Relaxed structures: amorphous Mg40B21Ti21Zr18

A learned potential made each cell by melting and quenching, and DFT then relaxed it at 0 K.

A cell of the glass, with its volume free (B20Mg38Ti20Zr17), relaxed in r2SCAN:
95
Lattice="11.9583 0 0 0 11.9583 0 0 0 11.9583" pbc="T T T"
Mg 4.227 3.005 0.234
Ti 1.966 11.51 0.241
Mg 10.375 8.817 0.426
B 3.976 10.157 0.371
Zr 1.607 8.688 0.765
Zr 1.221 2.421 0.936
Mg 7.079 4.797 0.865
Mg 0.051 5.412 0.877
Zr 6.36 10.281 1.021
Mg 8.851 0.56 1.057
Mg 4.461 7.774 1.273
B 10.873 1.863 1.611
Mg 9.347 6.101 1.973
B 3.366 9.928 1.96
Zr 11.641 11.384 1.982
B 11.325 3.465 2.105
Ti 4.023 0.114 2.201
Mg 4.578 4.915 2.346
B 1.79 0.554 2.413
B 1.968 10.785 2.417
Ti 6.161 2.464 2.554
B 0.986 3.974 2.744
Ti 2.014 6.054 2.785
Mg 8.95 9.614 2.812
Mg 6.922 7.545 2.858
Zr 9.118 3.014 3.016
Mg 11.587 7.73 3.014
Ti 2.88 2.509 3.239
Mg 7.027 11.913 3.575
Ti 0.053 2.059 3.732
Zr 2.257 8.679 3.965
Mg 5.06 9.869 4.014
Ti 6.997 4.715 4.097
B 5.038 3.571 4.228
Zr 11.273 4.934 4.21
Mg 9.705 0.338 4.328
Mg 4.614 6.686 4.569
Zr 2.104 11.786 4.646
Mg 4.72 1.298 4.83
B 1.165 6.566 4.817
Mg 11.329 10.057 4.776
Zr 9.344 7.049 5.03
Zr 2.448 4.315 5.093
B 1.544 2.023 5.331
B 10.223 2.574 5.26
Zr 7.508 2.236 5.566
Mg 7.809 9.624 5.611
Ti 8.98 4.4 6.243
B 0.607 5.586 6.165
Ti 11.709 0.768 6.404
Mg 6.828 6.713 6.536
Ti 11.896 7.716 6.467
Mg 5.284 4.166 6.62
B 10.875 5.648 6.633
Ti 2.543 6.748 6.64
Ti 0.033 3.37 6.741
B 9.74 2.234 6.883
Mg 4.505 8.961 6.898
Mg 5.871 11.785 6.908
Mg 1.598 9.948 6.985
Ti 8.857 0.007 7.213
Zr 2.767 1.571 7.166
Ti 10.333 10.134 7.475
Zr 9.467 7.154 7.989
B 0.759 1.686 8.333
Ti 8.099 2.205 8.537
Mg 2.867 4.398 8.525
Mg 7.318 9.296 8.504
Mg 0.404 5.977 8.603
Ti 10.569 1.364 8.845
Mg 10.061 4.218 8.779
Mg 3.603 11.103 8.878
Mg 5.187 2.395 9.054
Mg 5.037 6.662 9.061
Ti 0.565 11.503 9.187
Zr 2.459 8.183 9.369
Mg 7.396 4.976 9.542
Zr 11.571 8.724 9.539
Mg 6.807 11.887 9.65
Mg 2.405 1.647 10.112
Mg 0.374 3.512 10.185
Zr 9.498 10.859 10.248
B 9.243 1.521 10.642
Ti 5.064 9.209 10.584
B 1.374 9.897 10.664
B 7.206 9.951 10.806
Mg 10.062 6.211 10.875
B 3.018 9.92 10.921
Mg 4.701 0.286 11.41
Ti 11.329 0.896 11.437
Zr 7.502 7.8 11.448
B 11.948 10.53 11.422
Mg 7.09 2.261 11.46
Mg 2.682 5.764 11.513
Ti 9.916 3.248 11.949

A cell of the glass, with its volume free (B20Mg39Ti21Zr18), relaxed in r2SCAN:
98
Lattice="12.1351 0 0 0 12.1351 0 0 0 12.1351" pbc="T T T"
Zr 5.643 7.177 0.015
Mg 2.257 8.022 0.029
Mg 0.703 10.76 0.441
Zr 10.416 1.031 0.55
Ti 10.331 6.807 0.81
B 1.037 3.743 0.916
Ti 10.707 4.058 0.906
Ti 7.868 2.582 1.05
Mg 2.185 1.643 1.102
Zr 3.127 4.986 1.173
B 12.005 8.472 1.175
Zr 5.211 1.612 1.447
B 0.007 2.402 1.594
Mg 6.32 9.9 1.796
Zr 10.113 9.98 1.761
Mg 6.095 4.834 1.894
Ti 0.696 6.347 1.887
Mg 3.17 11.219 2.218
Mg 3.812 8.214 2.416
Mg 8.09 7.58 2.527
Mg 8.069 0.113 2.58
B 11.312 7.898 2.619
B 10.342 12.12 2.823
Mg 8.703 4.823 2.939
Ti 0.297 0.456 3.048
Ti 0.859 9.459 2.956
Ti 10.342 2.297 3.2
Zr 1.153 3.619 3.314
B 11.263 10.855 3.648
Ti 11.256 5.672 3.784
Mg 4.357 3.751 3.94
B 0.191 7.603 3.937
Mg 7.154 2.473 4.047
Mg 5.483 11.896 3.98
Mg 5.613 6.815 4.36
Mg 2.71 0.996 4.499
Zr 2.196 6.481 4.498
Ti 10.542 8.891 4.601
Mg 7.576 9.617 4.626
B 1.074 8.624 5.018
Zr 3.266 9.991 5.078
Zr 9.899 12.072 5.201
Ti 12.109 2.224 5.406
B 0.592 4.87 5.439
Ti 0.482 10.801 5.524
Mg 9.682 4.004 5.658
Mg 8.513 6.851 6.126
Mg 11.763 7 6.235
Mg 4.916 1.611 6.33
Zr 2.411 3.561 6.294
B 10.592 10.114 6.476
Mg 6.667 11.533 6.571
Mg 6.353 4.378 6.662
Mg 8.145 1.897 6.843
B 1.562 5.791 6.756
B 10.091 8.468 6.869
Mg 5.675 8.646 6.854
Ti 2.208 8.467 6.983
Mg 3.906 6.082 7.257
B 1.663 10.633 7.403
Ti 11.179 2.177 7.545
Ti 11.867 4.613 7.521
Zr 1.898 0.931 7.716
Zr 8.818 10.053 7.877
Ti 11.919 9.133 7.968
Mg 4.113 11.056 8.011
Mg 11.473 11.695 7.976
B 1.979 4.866 8.211
B 1.261 3.221 8.592
Zr 3.896 3.258 8.614
Zr 9.024 4.339 8.797
Ti 0.996 6.867 8.854
Zr 9.909 7.162 9.114
Mg 6.444 1.43 9.176
Mg 6.598 6.45 9.21
Mg 9.326 0.806 9.329
Mg 4.041 8.298 9.436
B 0.884 4.674 9.531
B 11.367 5.345 9.575
Mg 6.454 9.854 9.69
Mg 1.823 10.24 9.753
Ti 11.402 3.122 10.031
Zr 3.137 5.747 10.32
Mg 0.616 0.732 10.516
Mg 10.286 10.65 10.644
Mg 4.025 0.92 10.773
Ti 2.126 3.246 10.889
B 10.263 5.149 10.91
Mg 11.816 8.342 11.004
Ti 8.667 2.847 11.051
Zr 5.561 4.049 11.181
Ti 0.415 5.444 11.532
B 6.392 1.86 11.58
Mg 8.349 8.643 11.571
Ti 8.184 5.47 11.751
Mg 4.376 10.242 11.789
Zr 7.455 11.959 11.765
B 0.185 2.669 11.998

A cell of the glass, with its volume free (B22Mg41Ti21Zr18), relaxed in r2SCAN:
102
Lattice="12.2139 0 0 0 12.2139 0 0 0 12.2139" pbc="T T T"
Mg 7.279 2.931 0.044
Ti 0.869 3.112 0.139
Zr 3.215 12.061 0.103
Ti 0.565 7.698 0.237
Mg 10.242 4.17 0.356
Mg 6.333 0.203 0.507
Mg 9.752 7.763 0.547
Mg 11.267 10.386 0.475
Mg 9.742 0.971 0.574
B 2.875 7.873 0.989
Zr 4.946 9.429 1.152
Zr 2.169 5.417 1.468
Mg 7 7.294 1.623
Zr 1.877 10.069 1.673
Mg 5.401 4.524 1.926
Mg 0.595 0.725 2.032
Mg 3.389 2.293 1.954
Mg 11.497 5.873 2.25
B 1.877 7.71 2.311
Mg 7.876 10.616 2.38
Mg 8.413 4.891 2.545
B 2.771 12.146 2.582
Ti 4.843 11.561 2.715
Mg 4.196 7.087 3.031
Ti 0.002 8.582 3.057
Mg 6.698 2.164 3.177
Mg 10.353 2.963 3.214
Mg 10.624 11.143 3.217
Mg 9.295 7.883 3.514
Mg 1.026 3.552 3.635
Zr 6.39 8.852 4.425
Mg 1.527 6.558 4.48
Zr 3.506 9.777 4.533
Mg 3.769 4.265 4.628
Mg 6.553 5.754 4.565
Zr 3.157 0.786 4.744
Mg 0.742 10.844 4.749
Mg 8.956 0.842 4.774
Mg 11.922 1.257 4.94
Zr 6.205 11.801 4.931
Mg 10.838 5.679 5.224
Ti 9.03 10.172 5.449
Ti 11.251 8.582 5.619
Zr 8.446 3.69 5.953
Mg 4.183 7.162 6.123
Mg 5.809 2.191 6.228
B 5.247 10.007 6.3
B 4.143 11.3 6.349
B 1.391 0.321 6.372
Ti 1.812 2.719 6.351
B 2.433 11.159 6.402
Zr 8.632 7.62 6.493
B 7.006 10.101 6.513
Ti 1.529 8.706 6.593
B 7.828 11.651 6.636
Zr 11.289 3.276 7.033
Ti 10.854 11.547 7.051
B 0.381 1.228 7.333
Ti 1.606 5.334 7.357
Mg 6.57 5.647 7.488
B 10.2 9.338 7.496
Ti 8.896 1.189 7.628
B 11.912 9.607 7.642
Ti 3.225 0.677 7.745
Zr 3.934 3.785 7.843
Ti 5.854 11.714 7.804
Ti 3.376 9.778 8.028
Zr 11.736 7.155 8.078
Mg 6.091 8.63 8.08
Ti 9.557 5.124 8.271
Ti 8.384 10.47 8.388
Ti 0.98 11.47 8.436
B 11.461 1.212 8.575
B 1.963 7.627 8.714
B 0.975 9.102 8.789
Mg 7.008 3.237 8.96
B 11.841 4.733 9.102
Zr 4.158 6.47 9.058
Zr 1.224 2.724 9.258
Mg 8.821 7.814 9.44
B 3.223 11.372 9.604
Ti 11.119 9.429 9.799
Mg 10.224 12.01 9.927
Zr 10.224 2.832 9.955
B 2.263 0.458 10.069
Mg 4.621 1.389 10.076
Mg 7.579 0.665 10.179
B 0.705 8 10.155
Zr 1.66 5.732 10.341
Mg 5.422 10.658 10.407
Ti 10.995 6.357 10.589
B 12.003 4.318 10.811
Ti 1.359 10.407 10.784
Mg 6.356 8.064 10.924
Zr 3.103 8.556 10.889
Mg 7.925 5.504 11.07
Ti 0.281 0.627 11.169
B 2.264 1.738 11.254
Mg 3.723 3.707 11.392
Mg 8.357 10.215 11.507
B 0.201 5.388 12.205
Mg 4.555 6.407 12.183

A cell of the glass, with its volume free (B20Mg39Ti21Zr18), relaxed in r2SCAN:
98
Lattice="12.048 0 0 0 12.048 0 0 0 12.048" pbc="T T T"
B 10.136 1.85 0.004
Ti 8.876 3.809 0.13
B 9.862 0.164 0.346
Zr 3.276 0.81 0.358
B 4.444 10.7 0.696
B 10.841 3.143 0.915
B 8.304 11.687 0.869
Mg 6.228 3.527 1.145
Ti 3.137 5.976 1.091
Mg 6.239 0.647 1.171
Zr 0.079 0.953 1.154
Ti 1.004 3.716 1.246
Zr 6.736 9.625 1.174
Ti 2.244 10.389 1.209
Mg 6.49 6.437 1.275
B 10.589 4.733 1.679
B 2.593 8.139 1.817
B 4.249 9.493 1.839
Ti 9.862 10.464 1.824
Ti 8.948 1.655 1.852
Zr 9.636 7.242 1.895
Ti 0.435 6.097 2.189
Mg 0.165 8.903 2.169
Mg 3.736 2.907 2.334
B 2.072 0.284 2.422
B 7.429 7.931 2.624
Ti 4.536 7.645 3.018
Mg 8.369 4.423 3.112
B 3.057 9.426 3.136
Zr 4.31 11.529 3.113
Ti 11.136 3.2 3.26
B 10.514 5.413 3.292
B 8.471 9.144 3.262
Ti 8.034 11.503 3.369
Mg 10.894 0.369 3.702
Mg 5.513 4.974 3.666
Ti 1.554 1.876 3.784
Mg 2.596 5.198 3.833
Mg 6.061 2.004 3.955
Mg 6.248 9.383 4.005
Ti 1.923 7.953 4.297
Ti 10.514 9.44 4.295
Zr 1.355 10.883 4.417
Zr 8.132 7.184 4.803
Mg 8.743 1.969 4.924
Zr 11.308 6.835 5.052
B 8.27 9.659 5.078
Ti 3.876 9.551 5.424
Mg 0.596 4.1 5.508
Ti 4.839 6.879 5.727
Zr 6.647 11.599 5.705
Mg 3.759 3.421 5.788
B 0.222 9.018 5.848
Mg 3.538 0.609 5.88
Mg 9.814 4.408 5.902
Mg 9.586 11.582 6.063
Mg 6.857 4.371 6.217
Zr 0.149 1.22 6.303
B 1.881 9.006 6.377
B 11.72 10.545 6.495
Ti 6.525 8.805 6.721
Mg 2.101 6.182 6.786
Ti 9.971 8.974 6.803
Mg 1.874 11.12 7.604
Mg 6.399 1.774 7.801
Mg 8.808 6.607 7.796
Mg 9.623 2.05 7.853
Mg 4.952 10.997 7.978
Zr 3.648 8.407 8.055
Mg 6.012 6.392 8.293
Zr 0.524 8.551 8.286
Zr 1.481 3.224 8.358
Mg 11.518 5.555 8.406
Mg 4.385 4.106 8.453
Mg 7.895 10.946 8.456
Zr 10.9 11.459 8.717
Ti 3.606 1.265 8.988
Mg 8.041 4.08 9.351
Zr 2.412 6.191 9.851
Mg 10.294 8.259 9.946
Mg 6.294 8.701 9.943
Mg 1.057 0.811 10.24
Mg 2.643 10.321 10.346
Ti 11.102 2.926 10.412
Mg 5.654 2.477 10.647
B 0.727 4.42 10.577
Zr 8.34 1.144 10.722
Mg 5.545 11.37 10.753
B 10.743 0.641 10.943
Zr 2.733 3.319 10.987
Mg 5.236 5.57 10.955
Mg 8.141 6.641 10.993
Mg 8.787 10.283 11.103
Zr 11.074 5.655 11.548
Mg 11.825 10.402 11.453
B 1.389 5.418 11.87
Ti 1.332 7.835 11.897
Ti 4.064 8.328 12.008

A cell of the glass, with its volume free (B22Mg41Ti21Zr18), relaxed in r2SCAN:
102
Lattice="12.2473 0 0 0 12.2473 0 0 0 12.2473" pbc="T T T"
B 5.561 8.858 0.158
Zr 8.184 8.109 0.299
Ti 2.007 0.609 0.451
B 10.524 8.856 0.63
Zr 9.418 11.083 0.725
Ti 4.385 10.807 0.908
Zr 0.507 7.81 1.375
Mg 6.854 0.745 1.548
Mg 9.465 2.652 1.485
Mg 10.202 6.106 1.523
B 2.964 6.915 1.495
B 11.469 9.85 1.656
Ti 4.187 1.86 1.829
Mg 7.143 5.579 1.765
Mg 0.156 2.466 1.945
Ti 1.571 10.521 1.924
Mg 1.109 5.096 2.056
B 3.18 12.037 2.129
Ti 4.916 7.897 2.179
Mg 6.933 10.11 2.158
B 2.746 8.548 2.293
Zr 4.069 4.812 2.367
Ti 11.595 11.883 2.423
B 2.408 2.921 2.455
B 12.151 9.403 3.131
B 4.36 0.138 3.22
Zr 9.787 9.356 3.267
B 1.486 8.787 3.455
Ti 1.988 0.773 3.581
Mg 7.16 3.145 3.608
Mg 9.046 0.263 3.659
Mg 10.582 4.289 3.876
Ti 3.539 10.298 3.912
Ti 2.838 6.936 3.955
Mg 8.624 6.717 4.154
Mg 11.973 7.052 4.184
Mg 5.719 6.053 4.408
Mg 11.533 1.634 4.59
Ti 4.492 2.395 4.551
Zr 1.762 3.591 4.631
Zr 6.267 11.977 4.563
Mg 6.212 8.952 4.722
B 3.912 0.164 4.83
Mg 0.609 10.759 4.827
B 3.79 4.719 5.128
B 2.871 1.337 5.63
B 2.53 11.86 5.606
Mg 8.586 4.573 6.308
Mg 8.317 10.143 6.339
Mg 6.858 2.024 6.383
Mg 4.114 7.981 6.469
Mg 1.01 8.089 6.541
Mg 9.715 0.888 6.683
Mg 11.669 3.938 6.76
Mg 10.357 7.558 6.795
Zr 1.01 0.89 6.946
Zr 5.464 4.676 6.878
Mg 2.441 5.684 6.934
Mg 7.351 7.213 6.926
Ti 3.236 2.981 7.05
Zr 4.47 0.165 7.096
Mg 11.125 10.634 7.17
Mg 2.289 10.374 7.537
Zr 5.685 9.631 8.437
Mg 7.472 12.109 8.462
Mg 8.648 2.769 8.665
Mg 10.108 5.43 8.997
Mg 5.535 2.349 9.141
Mg 1.169 3.818 9.079
Ti 5.502 7.131 9.096
Mg 11.286 1.878 9.2
Ti 0.489 6.572 9.205
Ti 11.996 9.071 9.332
Zr 7.065 5.043 9.429
Zr 8.639 8.698 9.404
Ti 2.881 8.039 9.468
Mg 2.664 1.57 9.572
Mg 3.804 4.833 9.551
Mg 0.736 11.762 9.752
Ti 10.097 11.283 9.92
Zr 3.713 10.992 10.095
B 1.701 9.668 10.541
B 8.855 6.661 10.575
B 7.227 6.968 10.652
B 4.803 8.883 10.724
B 6.459 8.457 10.819
B 1.038 8.112 10.982
Mg 8.356 1.466 11.194
Ti 10.946 7.271 11.188
Zr 6.716 10.799 11.214
B 10.099 9.441 11.254
Mg 4.805 0.98 11.564
Zr 11.771 4.352 11.625
Ti 8.726 4.817 11.56
Ti 1.972 6.112 11.6
Zr 5.068 6.51 11.839
Mg 11.379 1.005 11.92
Ti 12.201 10.193 11.872
B 2.19 10.787 11.872
Zr 2.644 3.379 12.162
Mg 5.997 3.503 12.205
Ti 2.97 8.687 12.211

A cell of the glass, with its volume free (B20Mg39Ti21Zr18), relaxed in r2SCAN:
98
Lattice="12.1252 0 0 0 12.1252 0 0 0 12.1252" pbc="T T T"
B 7.342 3.621 0.14
Ti 11.882 5.197 0.192
Zr 9.629 7.804 0.415
Mg 11.991 9.865 0.606
Mg 4.978 3.638 0.739
B 8.852 1.183 1.04
Ti 1.613 7.517 1.021
B 7.497 0.159 1.159
Ti 4.328 9.592 1.177
B 2.07 9.674 1.26
Zr 5.02 0.403 1.38
Ti 2.331 1.968 1.44
Mg 11.475 0.591 1.719
Zr 9.12 4.907 1.744
Ti 6.892 7.724 1.738
Ti 7.129 2.357 1.997
B 9.44 2.382 2.148
Ti 7.063 10.219 2.071
Mg 11.603 3.465 2.529
Mg 2.281 4.772 2.457
Mg 9.944 9.907 2.622
B 2.74 9.029 2.689
Mg 4.097 7.086 2.867
Zr 2.562 11.542 2.896
Mg 11.559 6.489 3.001
Ti 8.622 0.378 3.12
Zr 6.559 5.167 3.176
B 8.608 3.2 3.45
Mg 0.598 9.328 3.495
Ti 8.733 7.309 3.609
Zr 4.129 2.518 3.703
B 4.173 4.995 3.981
Mg 1.038 1.692 4.184
Mg 5.997 11.957 4.286
Ti 6.502 8.254 4.362
Zr 4.215 9.627 4.465
Mg 10.159 2.046 4.753
B 5.265 4.219 4.932
Mg 8.506 10.137 4.995
Mg 11.186 11.408 5.01
Zr 7.01 2.575 5.126
Zr 9.32 5.021 5.236
B 7.328 6.336 5.248
Mg 2.096 7.619 5.304
Mg 2.495 4.604 5.491
Mg 10.879 8.181 5.545
B 6.714 4.809 5.571
Ti 5.114 6.491 5.772
Mg 1.917 11.044 5.94
Mg 12.049 3.458 6.351
Mg 2.515 1.746 6.609
Mg 8.239 0.279 6.674
Ti 8.313 7.654 6.796
Mg 6.462 9.87 7.02
Mg 4.891 0.174 7.054
Mg 4.787 3.633 7.108
Mg 0.273 6.149 7.1
Mg 9.288 2.91 7.419
Mg 11.828 0.78 7.597
Ti 7.494 5.189 7.626
B 9.951 6.212 7.654
B 10.411 7.94 7.872
Mg 3.66 9.248 7.938
Mg 3.306 6.339 8
Zr 0.537 9.064 8.026
Zr 9.695 10.193 8.168
Mg 6.657 2.026 8.606
Ti 6.03 7.42 8.631
Mg 1.986 3.759 8.721
Mg 2.414 11.846 8.918
B 11.18 6.867 8.955
B 7.608 9.022 8.988
Zr 11.002 4.505 9.35
Zr 8.76 6.986 9.641
Ti 7.253 11.206 9.635
Mg 9.544 1.158 9.676
Zr 5.455 4.716 9.822
Zr 1.242 6.714 10.12
Ti 8.241 3.993 10.204
Mg 11.92 11.472 10.209
Ti 11.036 8.813 10.252
B 8.776 9.402 10.264
Mg 4.059 1.841 10.455
B 10.958 6.571 10.713
Ti 4.816 11.059 10.747
Ti 2.249 9.248 11
Mg 0.445 2.216 11.115
Zr 6.648 8.966 11.338
B 9.795 5.418 11.355
Ti 7.154 1.468 11.477
Mg 2.547 4.433 11.576
Mg 4.21 7.012 11.617
B 11.956 7.449 11.846
Mg 7.077 5.907 11.91
Zr 9.188 11.133 11.943
Ti 9.645 2.95 12.031
B 6.756 11.368 12.018
Zr 2.359 11.753 12.063
